Relaxed surfaces of Zr3Rh2IrIn3 (P-6)

Miller indices refer to the conventional cell with roughly a = 7.5 Å, c = 3.3 Å. A slab's termination, or an adsorbate's site, needn't be the most stable one. Unless it was free, the lattice is the bulk crystal's, which may come from another functional.

A (11-21) slab (15 In, 5 Ir, 10 Rh and 15 Zr atoms), relaxed in LDA with the first 13 atoms held:
45
Lattice="8.2126 0 0 -2.1173 7.935 0 0 0 26.1613" pbc="T T F"
Ir 6.758 5.234 11.22
Rh 3.315 7.879 11.22
Rh 2.652 3.452 12.461
In 1.021 1.375 12.583
In 5.207 3.819 13.035
In 2.391 6.027 13.004
Zr 5.353 6.934 12.984
Zr -0.064 4.15 13.427
Zr 3.994 0.999 13.451
Rh 6.758 1.671 13.701
Ir -0.128 6.961 13.701
Rh 3.978 5.179 14.941
In 2.347 3.101 15.063
In 4.42 5.794 7.403
Rh 6.032 7.847 7.756
In 2.587 0.26 7.867
In -0.372 2.577 7.865
Zr 2.698 3.394 8.145
Zr 5.535 0.483 8.591
Zr -1.016 5.481 8.583
Ir 5.341 3.495 8.78
Rh 2.034 6.102 8.766
Rh 1.362 1.753 9.881
In 5.819 7.632 10.261
In 1.04 4.299 10.513
Zr 4.005 5.175 10.481
In 3.884 2.057 10.58
Zr 6.821 2.456 10.912
Zr 0.559 7.209 10.948
In 6.532 5.543 15.47
In 3.73 7.747 15.455
Zr 0.581 0.697 15.561
Zr 5.348 2.744 15.931
Zr 1.263 5.897 15.943
Ir 3.31 0.76 16.193
Rh -0.085 3.405 16.262
Rh 5.392 6.98 17.379
Zr 2.164 2.605 17.821
In 3.777 5.023 17.928
Zr 6.825 4.549 18.218
Zr 2.618 7.858 18.204
In 7.429 1.523 18.295
Ir 4.925 2.601 18.399
Rh 1.143 5.276 18.356
In -0.398 7.514 18.353

A (11-21) slab (30 In, 10 Ir, 20 Rh and 30 Zr atoms), relaxed in LDA with the first 32 atoms held:
90
Lattice="8.2126 0 0 4.2346 15.8699 0 0 0 27.4014" pbc="T T F"
Rh 4.769 4.483 12.461
Rh 6.887 12.417 12.461
In 3.182 6.594 12.583
In 5.299 14.529 12.583
Zr 7.437 0.976 12.984
In 4.465 1.92 13.035
In 7.324 4.071 13.004
Zr 9.554 8.911 12.984
In 6.582 9.855 13.035
In 9.441 12.006 13.004
Zr 6.144 6.927 13.427
Zr 8.261 14.862 13.427
Zr 2.053 3.819 13.451
Zr 4.17 11.754 13.451
Rh 1.989 0.974 13.701
Ir 8.876 6.264 13.701
Rh 4.106 8.909 13.701
Ir 10.993 14.199 13.701
Rh 6.095 2.756 14.941
Rh 8.213 10.691 14.941
In 4.508 4.867 15.063
In 6.625 12.802 15.063
In 5.791 0.193 15.515
In 8.65 2.345 15.484
Zr 2.668 7.184 15.465
In 7.908 8.128 15.515
In 10.767 10.28 15.484
Zr 4.785 15.119 15.465
Zr 3.379 2.093 15.931
Zr 7.47 5.201 15.907
Zr 5.496 10.028 15.931
Zr 9.587 13.136 15.907
In 6.537 2.266 7.394
In 8.759 9.995 7.628
Rh 8.145 0.232 7.722
In 3.796 13.471 7.757
In 6.791 15.597 7.846
In 4.393 7.703 7.922
In 1.733 5.582 7.975
Zr 6.768 12.373 8.144
Zr 4.713 4.525 8.188
Zr 1.149 2.521 8.579
Zr 7.341 7.374 8.617
Zr 3.443 10.67 8.618
Zr 9.758 15.481 8.579
Rh 9.592 12.394 8.726
Ir 4.087 1.912 8.76
Rh 7.514 4.494 8.77
Ir 6.179 9.839 8.792
Rh 5.539 14.097 9.823
In 10.066 8.307 9.876
Rh 3.469 6.188 9.999
In 7.979 0.35 10.246
Zr 6.061 2.709 10.468
Zr 8.192 10.669 10.509
In 8.084 13.762 10.492
In 3.094 3.654 10.588
In 6.001 5.786 10.589
In 5.239 11.613 10.643
Zr 2.716 0.71 10.886
Zr 8.956 5.597 10.946
Zr 4.793 8.666 10.916
Zr 11.021 13.455 10.902
Ir 5.418 0.038 11.212
Rh 8.862 2.72 11.178
Ir 7.544 7.994 11.185
Rh 10.978 10.626 11.184
Ir 4.075 12.493 16.139
Ir 1.994 4.552 16.176
Rh 5.429 7.135 16.24
Rh 7.546 15.113 16.22
Rh 7.491 0.941 17.382
Rh 9.612 8.853 17.378
Zr 4.064 5.174 17.818
In 5.979 2.98 17.909
In 8.157 10.919 17.885
Zr 6.214 13.123 17.879
Zr 4.693 0.163 18.225
Zr 9.027 3.396 18.199
Zr 6.85 8.085 18.224
Zr 3.034 11.345 18.214
Rh 6.921 5.454 18.336
In 9.474 6.387 18.321
In 3.801 8.301 18.266
Rh 8.996 13.415 18.329
In 11.525 14.344 18.341
In 1.642 0.361 18.439
Ir 3.342 2.519 18.397
Ir 5.537 10.397 18.428
Rh 5.428 14.014 19.832

A (10-10) slab (6 In, 2 Ir, 4 Rh and 6 Zr atoms), relaxed in LDA with the first 7 atoms held:
18
Lattice="3.3 0 0 0 7.5204 0 0 0 26.2774" pbc="T T F"
In 1.65 1.009 10.434
Rh 0 0 12.237
Zr 0 2.966 12.216
In 1.65 5.454 12.265
In 1.65 1.057 14.013
Rh 1.65 3.76 14.408
Zr 0 6.055 14.817
In 1.65 4.722 7.269
Rh 1.65 7.381 8.066
Zr 0 2.29 8.386
Zr 0 6.051 9.626
Ir 1.65 3.744 10
Zr 0 2.25 16.347
Ir 1.65 7.502 16.616
In 1.65 4.738 16.914
Rh 0 3.545 18.544
Zr 0 6.692 18.474
In 1.65 1.537 19.218

A (10-11) slab (12 In, 4 Ir, 8 Rh and 12 Zr atoms), relaxed in LDA with the first 14 atoms held:
36
Lattice="7.5204 0 0 3.7602 7.3012 0 0 0 26.4716" pbc="T T F"
Rh 7.52 6.11 11.109
Zr 4.554 1.51 11.591
Rh 7.52 1.492 11.6
Ir 3.76 4.174 12.091
In 6.511 3.845 12.257
Zr 5.225 6.492 12.766
In 2.066 2.213 13.084
Zr 9.022 5.265 13.387
In 6.464 0.653 13.874
Rh 3.76 0.301 14.053
Zr 4.554 3.002 14.534
Rh 7.52 2.983 14.544
Ir 3.76 5.665 15.034
In 6.511 5.337 15.201
Zr 1.475 2.207 7.759
In 2.834 4.948 7.831
Rh 7.733 4.501 8.449
Rh 11.247 7.238 8.669
Zr 8.352 7.13 8.802
In 6.337 2.284 9.06
Ir 3.616 2.585 9.205
Zr 5.19 4.917 9.782
In 2.026 0.604 10.153
Zr 9.015 3.712 10.485
In 10.249 6.453 10.972
Zr 1.42 0.726 15.676
In 2.048 3.786 15.99
Zr 8.987 6.861 16.307
Rh 3.627 1.823 16.911
In 6.295 2.128 17.186
Zr 4.644 4.632 17.391
Rh 7.509 4.446 17.51
Ir 3.939 7.174 17.815
In 6.627 6.814 18.27
Zr 1.475 2.198 18.424
In 9.615 5.346 18.854

A (30-32) slab (24 In, 8 Ir, 16 Rh and 24 Zr atoms), relaxed in LDA with the first 32 atoms held:
72
Lattice="7.5204 0 0 0 16.3609 0 0 0 24.6818" pbc="T T F"
Rh 0 4.455 10.367
Zr 0.794 7.199 10.354
Rh 3.76 7.182 10.367
Ir 0 9.909 10.367
In 2.066 15.341 10.383
In 2.751 9.616 10.589
Zr 1.465 12.311 10.614
Zr 5.261 11.216 11.446
In 6.464 13.949 11.441
Rh 0 0 11.68
Zr 4.554 0.017 11.668
Ir 3.76 2.727 11.68
In 5.826 8.159 11.697
Rh 3.76 13.634 11.68
In 6.511 2.434 11.903
Zr 5.225 5.129 11.927
Zr 1.501 4.034 12.759
In 2.704 6.767 12.755
In 2.066 0.977 13.01
Rh 0 6.452 12.994
Zr 0.794 9.195 12.981
Rh 3.76 9.179 12.994
Ir 0 11.906 12.994
In 2.751 11.613 13.217
Zr 1.465 14.307 13.241
Zr 5.261 13.213 14.073
In 6.464 15.946 14.068
Rh 0 1.997 14.307
Zr 4.554 2.013 14.295
Ir 3.76 4.724 14.307
In 5.826 10.156 14.324
Rh 3.76 15.631 14.307
In 2.772 2.565 7.218
In 1.94 13.202 7.696
Zr 1.548 16.268 7.729
Rh 3.575 4.932 7.801
In 2.916 7.527 7.786
Zr 0.895 4.985 7.937
Rh 0.166 2.473 8.037
Ir 0.16 7.711 7.971
Zr 1.405 10.081 8.169
In 6.516 11.973 8.505
Zr 5.457 9.166 8.842
In 5.725 6.092 8.888
In 6.328 0.363 9.002
Ir 3.634 0.719 9.125
Rh 3.766 11.632 9.07
Zr 4.513 14.191 9.138
Rh 7.496 14.39 9.07
Zr 5.101 3.07 9.258
Zr 1.461 2.005 10.152
In 2.716 4.787 10.232
In 6.536 4.42 14.423
Zr 5.206 7.154 14.501
Zr 1.461 6.067 15.446
Rh 7.382 8.405 15.539
Zr 0.778 11.353 15.522
Rh 3.721 11.129 15.599
Ir 0.009 13.951 15.588
In 2.5 8.825 15.66
In 1.999 3.015 15.837
Zr 1.57 16.304 15.817
In 2.788 13.564 16.115
Zr 5.243 15.375 16.502
Rh 3.892 1.291 16.625
Zr 4.684 4.232 16.726
Ir 3.959 6.784 16.666
Rh 7.342 4.178 16.848
In 6.605 1.626 16.878
Zr 5.232 9.176 16.956
In 5.714 12.253 16.976
In 6.619 6.574 17.424

A (20-21) slab (15 In, 5 Ir, 10 Rh and 15 Zr atoms), relaxed in LDA with the first 15 atoms held:
45
Lattice="7.5204 0 0 3.7602 9.2724 0 0 0 25.908" pbc="T T F"
Zr 4.554 2.364 10.943
Rh 7.52 2.349 10.957
In 10.224 9.2 11.062
Rh 7.52 8.922 11.344
Zr 9.022 6.495 11.454
In 2.066 3.504 12.136
Zr 1.465 0.537 12.793
Ir 3.76 7.397 12.889
In 6.511 7.139 13.151
Zr 4.554 4.712 13.261
Rh 7.52 4.698 13.275
In 6.464 2.276 13.38
Rh 3.76 1.998 13.662
Zr 9.022 8.844 13.772
In 9.586 5.853 14.454
In 5.672 7.772 7.521
In 6.63 2.207 8.348
In 10.201 6.617 8.301
Zr 5.15 4.801 8.406
Ir 3.903 2.454 8.486
Rh 3.659 9.003 8.648
Zr 8.273 9.03 8.813
Rh 7.526 6.481 9.001
Zr 1.662 4.025 9.192
In 1.951 1.05 9.704
Zr 5.143 7.402 10.483
Ir 3.739 5.061 10.574
In 6.567 4.786 10.868
Zr 1.477 2.913 15.155
Ir 7.508 0.508 15.265
In 2.755 0.206 15.405
In 6.45 4.701 15.594
Zr 4.538 7.125 15.592
Rh 7.583 7.087 15.666
Rh 3.761 4.393 16.046
Zr 5.166 1.979 16.155
In 9.546 8.326 17.033
Ir 7.55 2.982 17.382
Zr 8.981 5.335 17.368
Zr 0.842 0.447 17.719
Rh 3.641 0.421 17.816
Rh 3.881 6.643 17.993
In 2.745 2.817 18.198
Zr 5.349 4.468 18.166
In 6.541 7.216 18.21
